Relaxed structures: PtSeTe on MoSTe

In the stack, the two sheets are strained by up to about 3% to share a cell.

The stack (Mo4Pt3S4Se3Te7), relaxed in r2SCAN+rVV10:
21
Lattice="6.6728 0 0 -3.3364 5.7788 0 0 0 24.0112" pbc="T T F"
S 0 1.926 6.993
S 3.337 1.926 6.994
S -1.668 4.815 6.994
S 1.668 4.816 6.993
Mo 0 0 8.466
Mo 3.335 0 8.468
Mo -1.668 2.889 8.468
Mo 1.669 2.89 8.467
Te 0.004 1.926 10.362
Te 3.337 1.927 10.371
Te -1.67 4.813 10.368
Te 1.665 4.819 10.366
Te 2.537 0.173 14.291
Te -0.808 2.098 14.295
Te 2.536 4.018 14.293
Pt 0.31 0.169 15.698
Pt 3.646 2.096 15.703
Pt 0.309 4.022 15.699
Se 4.759 0.17 17.003
Se 1.421 2.096 17.003
Se -1.914 4.023 17.003
